Relaxed surfaces of VN3Re4 (P-6m2)

Miller indices refer to the conventional cell with roughly a = 2.8 Å, c = 12.5 Å. A slab's termination, or an adsorbate's site, needn't be the most stable one. Unless it was free, the lattice is the bulk crystal's, which may come from another functional.

A (0001) slab (6 N, 8 Re and 2 V atoms), relaxed in r2SCAN:
16
Lattice="2.821 0 0 0 4.8861 0 0 0 26.9783" pbc="T T F"
N 0 0.088 7.595
Re 1.41 4.035 8.639
Re 0 1.658 8.717
Re 0 4.874 10.744
Re 1.41 2.427 10.787
N 0 1.612 12.24
N 1.41 4.052 12.154
V 1.41 2.429 13.504
V 0 4.872 13.475
N 1.41 4.055 14.739
N 0 1.609 14.825
Re 1.41 2.431 16.235
Re 0 4.87 16.191
Re 0 1.592 18.34
Re 1.41 4.101 18.261
N 1.41 2.531 19.383

A (0001) slab (3 N, 4 Re and 1 V atoms), relaxed in r2SCAN with the first 4 atoms held:
8
Lattice="2.821 0 0 -1.4105 2.4431 0 0 0 25.556" pbc="T T F"
Re 0 0 10.768
N 0 1.629 12.207
V 0 0 13.489
N 0 1.629 14.771
N 0 0 7.482
Re 0 1.629 8.606
Re 0 0 16.205
Re 0 1.629 18.231
